Relaxed structures: Cmcm HfGe2(010) on I-4 Cu2ZnGeTe4(001)

5 cells of HfGe2(010) on 2 of Cu2ZnGeTe4(001), with [10-2] along [110]; the film is strained by +1.6% and +0.3% in the plane and −0.7% along its normal. The learned potential PET-MAD placed the film on the substrate, for up to three pairs of terminations. DFT then relaxed up to 6 Å on each side of the interface, with the rest of the substrate held and the rest of the film rigid, and the same atoms of each slab alone.

The interface (16 Cu, 48 Ge, 20 Hf, 32 Te and 8 Zn atoms), relaxed in r2SCAN+rVV10:
124
Lattice="5.9938 5.9938 0 -5.9938 5.9938 0 0 0 50.4" pbc="T T F"
Ge 1.368 9.97 7.007
Te 1.425 7.291 7.117
Te 1.09 2.091 7.332
Te -1.075 3.926 7.343
Te -1.348 10.322 7.316
Cu 3.636 6.529 8.128
Zn 0.06 0.183 8.819
Cu 2.967 3.017 8.827
Zn -0.08 5.886 8.837
Cu 2.914 8.94 8.75
Te -1.522 7.536 10.286
Te 1.458 10.464 10.294
Te -1.576 1.617 10.416
Te 1.525 4.445 10.381
Cu 0 2.997 11.858
Ge -2.997 5.994 11.858
Ge 2.997 5.994 11.858
Cu 0 8.991 11.858
Te 1.432 1.493 13.365
Te -1.432 4.501 13.365
Te 1.432 7.486 13.365
Te -1.432 10.495 13.365
Cu 0 0 14.84
Zn -2.997 2.997 14.84
Zn 2.997 2.997 14.84
Cu 0 5.994 14.84
Te -4.501 4.562 16.315
Te 1.493 4.562 16.315
Te -1.493 7.426 16.315
Te 4.501 7.426 16.315
Ge 0 2.997 17.823
Cu -2.997 5.994 17.823
Cu 2.997 5.994 17.823
Ge 0 8.991 17.823
Te -1.565 4.489 19.33
Te 4.429 4.489 19.33
Te -4.429 7.498 19.33
Te 1.565 7.498 19.33
Zn 0 0 20.805
Cu -2.997 2.997 20.805
Cu 2.997 2.997 20.805
Zn 0 5.994 20.805
Te -1.504 1.565 22.28
Te 1.504 4.429 22.28
Te -1.504 7.559 22.28
Te 1.504 10.423 22.28
Cu 0 2.997 23.788
Ge -2.997 5.994 23.788
Ge 2.997 5.994 23.788
Cu 0 8.991 23.788
Te 1.531 1.64 25.323
Te -1.596 4.331 25.257
Te 1.317 7.346 25.316
Te -1.266 10.659 25.294
Cu -0.087 5.709 26.717
Zn -2.651 8.951 26.678
Cu -0.058 0.341 26.84
Zn 2.715 8.943 26.87
Te -4.572 4.807 28.228
Te -0.97 7.53 28.279
Te -1.63 1.65 28.459
Ge -0.488 4.41 28.679
Te 2.37 4.247 28.76
Cu -2.518 5.793 29.4
Hf 3.353 6.008 30.899
Ge 2.097 8.346 30.877
Hf -0.305 7.208 31.04
Hf 1.059 10.783 31.043
Hf 2.181 2.466 31.112
Hf -1.457 3.55 31.074
Ge -0.194 1.162 31.313
Ge -1.371 9.645 31.267
Ge 0.921 4.835 31.505
Ge -2.649 6.035 31.721
Ge -3.221 4.123 33.24
Ge 5.194 5.425 33.234
Ge 1.604 6.701 33.185
Ge 0.378 3.003 33.307
Ge -2.004 7.887 33.349
Hf 2.79 4.27 33.999
Hf -0.813 5.438 34.01
Hf -4.412 6.616 34.026
Hf 3.993 7.789 34.023
Hf 0.387 9.03 33.993
Ge -0.213 1.235 36.137
Ge 2.186 2.434 36.137
Ge -1.41 3.632 36.137
Ge 0.986 4.831 36.137
Ge -2.61 6.03 36.137
Ge 3.385 6.03 36.137
Ge -0.212 7.229 36.137
Ge 2.185 8.428 36.137
Ge -1.411 9.626 36.137
Ge 0.987 10.825 36.137
Hf 0.388 3.031 38.283
Hf -3.208 4.229 38.283
Hf 5.183 5.428 38.283
Hf 1.587 6.627 38.283
Hf -2.01 7.826 38.283
Ge 2.786 4.23 38.963
Ge -0.811 5.428 38.963
Ge -4.407 6.627 38.963
Ge 3.984 7.826 38.963
Ge 0.388 9.025 38.963
Ge 2.185 2.43 40.86
Ge -1.411 3.629 40.86
Ge 3.384 6.027 40.86
Ge -0.212 7.225 40.86
Ge 0.986 10.822 40.86
Hf -0.214 1.232 41.194
Hf 0.984 4.828 41.194
Hf -2.612 6.027 41.194
Hf 2.183 8.424 41.194
Hf -1.413 9.623 41.194
Ge 0.379 3.029 43.479
Ge -3.218 4.228 43.479
Ge 2.775 4.233 43.48
Ge -0.821 5.432 43.48
Ge 5.174 5.427 43.479
Ge -4.417 6.631 43.48
Ge 1.577 6.625 43.479
Ge -2.019 7.824 43.479
Ge 3.974 7.83 43.48
Ge 0.378 9.028 43.48

The strained slab of Cmcm HfGe2(010) alone (40 Ge and 20 Hf atoms), relaxed in r2SCAN+rVV10:
60
Lattice="5.9938 5.9938 0 -5.9938 5.9938 0 0 0 25.6" pbc="T T F"
Ge -0.223 1.202 6.484
Ge 0.976 4.798 6.484
Ge -2.62 5.997 6.484
Ge 2.175 8.395 6.485
Ge -1.422 9.593 6.485
Hf 2.175 2.403 6.656
Hf -1.421 3.602 6.656
Hf 3.374 5.999 6.656
Hf -0.222 7.198 6.656
Hf 0.976 10.794 6.656
Ge 0.383 3.026 8.705
Ge -3.214 4.225 8.705
Ge 5.178 5.424 8.705
Ge 1.581 6.622 8.705
Ge -2.015 7.821 8.705
Hf 2.779 4.225 9.496
Hf -0.817 5.424 9.496
Hf -4.413 6.622 9.496
Hf 3.978 7.821 9.496
Hf 0.382 9.02 9.496
Ge -0.217 1.23 11.617
Ge 2.181 2.428 11.617
Ge -1.415 3.627 11.617
Ge 0.982 4.826 11.617
Ge -2.615 6.025 11.617
Ge 3.38 6.025 11.617
Ge -0.216 7.223 11.617
Ge 2.18 8.422 11.617
Ge -1.416 9.621 11.617
Ge 0.983 10.82 11.617
Hf 0.383 3.026 13.763
Hf -3.213 4.224 13.763
Hf 5.178 5.423 13.763
Hf 1.582 6.622 13.763
Hf -2.014 7.821 13.763
Ge 2.781 4.224 14.443
Ge -0.815 5.423 14.443
Ge -4.412 6.622 14.443
Ge 3.98 7.821 14.443
Ge 0.383 9.019 14.443
Ge 2.181 2.425 16.34
Ge -1.416 3.624 16.34
Ge 3.379 6.021 16.34
Ge -0.217 7.22 16.34
Ge 0.982 10.816 16.34
Hf -0.219 1.226 16.674
Hf 0.98 4.823 16.674
Hf -2.616 6.021 16.674
Hf 2.179 8.419 16.674
Hf -1.418 9.618 16.674
Ge 0.374 3.024 18.958
Ge -3.222 4.223 18.958
Ge 2.771 4.228 18.96
Ge -0.826 5.427 18.96
Ge 5.169 5.421 18.958
Ge -4.422 6.626 18.96
Ge 1.573 6.62 18.958
Ge -2.023 7.819 18.958
Ge 3.969 7.824 18.96
Ge 0.373 9.023 18.96

The interface (16 Cu, 48 Ge, 20 Hf, 32 Te and 8 Zn atoms), relaxed in r2SCAN+rVV10:
124
Lattice="5.9938 5.9938 0 -5.9938 5.9938 0 0 0 50.4" pbc="T T F"
Ge 1.368 9.97 6.783
Te 1.425 7.291 6.893
Te 1.09 2.091 7.107
Te -1.075 3.926 7.118
Te -1.348 10.322 7.092
Cu 3.636 6.529 7.904
Cu 2.914 8.94 8.526
Zn 0.06 0.183 8.595
Cu 2.967 3.017 8.602
Zn -0.08 5.886 8.613
Te -1.522 7.536 10.062
Te 1.458 10.464 10.07
Te -1.576 1.617 10.191
Te 1.525 4.445 10.157
Cu 0 2.997 11.633
Ge -2.997 5.994 11.633
Ge 2.997 5.994 11.633
Cu 0 8.991 11.633
Te 1.432 1.493 13.141
Te -1.432 4.501 13.141
Te 1.432 7.486 13.141
Te -1.432 10.495 13.141
Cu 0 0 14.616
Zn -2.997 2.997 14.616
Zn 2.997 2.997 14.616
Cu 0 5.994 14.616
Te -4.501 4.562 16.091
Te 1.493 4.562 16.091
Te -1.493 7.426 16.091
Te 4.501 7.426 16.091
Ge 0 2.997 17.598
Cu -2.997 5.994 17.598
Cu 2.997 5.994 17.598
Ge 0 8.991 17.598
Te -1.565 4.489 19.106
Te 4.429 4.489 19.106
Te -4.429 7.498 19.106
Te 1.565 7.498 19.106
Zn 0 0 20.581
Cu -2.997 2.997 20.581
Cu 2.997 2.997 20.581
Zn 0 5.994 20.581
Te -1.504 1.565 22.056
Te 1.504 4.429 22.056
Te -1.504 7.559 22.056
Te 1.504 10.423 22.056
Cu 0 2.997 23.563
Ge -2.997 5.994 23.563
Ge 2.997 5.994 23.563
Cu 0 8.991 23.563
Te 1.398 1.506 25.08
Te -1.412 4.483 25.054
Te 1.433 7.507 25.058
Te -1.443 10.467 25.08
Zn -2.943 2.965 26.543
Cu -0.013 6.006 26.5
Zn 2.898 3.059 26.583
Cu -0.002 11.979 26.559
Te -1.506 7.474 27.944
Te -4.463 4.52 27.989
Te 1.462 4.669 28.073
Te 4.375 7.279 28.054
Ge -0.144 3.02 29.313
Cu -2.851 5.917 29.456
Ge 0.227 8.642 29.7
Ge -1.379 4.181 31.141
Ge 2.369 5.022 31.31
Ge -0.002 6.353 31.303
Ge 3.429 7.291 31.331
Ge -1.396 9.812 31.295
Ge 1.078 2.496 31.389
Ge -3.981 4.981 31.373
Ge -2.692 7.308 31.418
Ge 5.723 6.199 31.464
Hf -3.104 3.205 33.34
Hf 0.447 4.356 33.398
Hf -0.839 7.946 33.439
Hf 4.085 5.494 33.624
Hf -4.373 6.761 33.606
Ge 1.65 6.801 33.89
Ge -0.794 1.958 34.033
Ge 0.482 10.292 34.017
Ge 2.808 3.164 34.113
Ge -1.942 5.553 34.101
Ge -0.149 0.162 35.872
Ge -1.348 3.759 35.872
Ge 2.249 4.957 35.872
Ge -2.546 7.355 35.872
Ge 1.05 8.554 35.872
Hf 1.05 2.56 36.551
Hf -3.745 4.957 36.551
Hf -0.148 6.156 36.551
Hf 3.448 7.355 36.551
Hf -1.347 9.752 36.551
Ge -0.749 1.962 38.698
Ge -3.147 3.161 38.697
Ge 2.847 3.161 38.698
Ge 0.449 4.359 38.697
Ge -1.948 5.558 38.698
Ge 4.045 5.558 38.697
Ge -4.346 6.757 38.697
Ge 1.649 6.757 38.698
Ge -0.75 7.955 38.697
Ge 0.45 10.353 38.698
Hf -0.154 0.16 40.823
Hf -1.353 3.757 40.823
Hf 2.244 4.955 40.823
Hf -2.551 7.353 40.823
Hf 1.045 8.552 40.823
Ge 1.047 2.557 41.522
Ge -3.748 4.954 41.522
Ge -0.152 6.153 41.522
Ge 3.445 7.352 41.522
Ge -1.35 9.749 41.522
Hf -0.75 1.959 43.495
Hf 2.846 3.158 43.495
Hf -1.949 5.555 43.495
Hf 1.647 6.754 43.495
Hf 0.449 10.35 43.495
Ge -3.149 3.161 43.67
Ge 0.447 4.359 43.67
Ge 4.043 5.558 43.67
Ge -4.348 6.757 43.67
Ge -0.752 7.956 43.67

The strained slab of Cmcm HfGe2(010) alone (40 Ge and 20 Hf atoms), relaxed in r2SCAN+rVV10:
60
Lattice="5.9938 5.9938 0 -5.9938 5.9938 0 0 0 25.6" pbc="T T F"
Ge 1.014 2.544 6.49
Ge -3.778 4.94 6.482
Ge -0.182 6.137 6.488
Ge 3.415 7.339 6.479
Ge -1.38 9.733 6.485
Ge -1.382 3.741 6.661
Ge 2.212 4.939 6.658
Ge 5.811 6.138 6.654
Ge -2.579 7.339 6.654
Ge 1.018 8.536 6.661
Hf 0.417 4.34 8.858
Hf 4.013 5.539 8.852
Hf -4.377 6.737 8.853
Hf -0.781 7.936 8.856
Hf 2.815 9.134 8.855
Ge -0.781 1.942 9.323
Ge 2.815 3.141 9.323
Ge -1.98 5.538 9.323
Ge 1.616 6.737 9.323
Ge 0.417 10.334 9.323
Ge -1.381 3.74 11.183
Ge 2.215 4.939 11.183
Ge 5.812 6.138 11.183
Ge -2.58 7.337 11.183
Ge 1.017 8.536 11.183
Hf 1.017 2.542 11.862
Hf -3.778 4.939 11.862
Hf -0.182 6.138 11.862
Hf 3.414 7.337 11.862
Hf -1.38 9.734 11.862
Ge -0.782 1.944 14.009
Ge 2.814 3.142 14.009
Ge 0.416 4.341 14.008
Ge -1.981 5.54 14.009
Ge 4.012 5.54 14.008
Ge -4.379 6.739 14.008
Ge 1.615 6.739 14.009
Ge -0.783 7.937 14.008
Ge 2.813 9.136 14.008
Ge 0.417 10.335 14.009
Hf -1.386 3.738 16.134
Hf 2.211 4.937 16.134
Hf 5.807 6.136 16.134
Hf -2.584 7.335 16.134
Hf 1.012 8.533 16.134
Ge 1.014 2.538 16.833
Ge -3.781 4.936 16.833
Ge -0.185 6.135 16.833
Ge 3.412 7.333 16.833
Ge -1.383 9.731 16.833
Hf -0.783 1.94 18.806
Hf 2.813 3.139 18.806
Hf -1.982 5.537 18.806
Hf 1.614 6.735 18.806
Hf 0.416 10.332 18.806
Ge 0.414 4.341 18.981
Ge 4.01 5.54 18.981
Ge -4.381 6.739 18.981
Ge -0.785 7.937 18.981
Ge 2.811 9.136 18.981
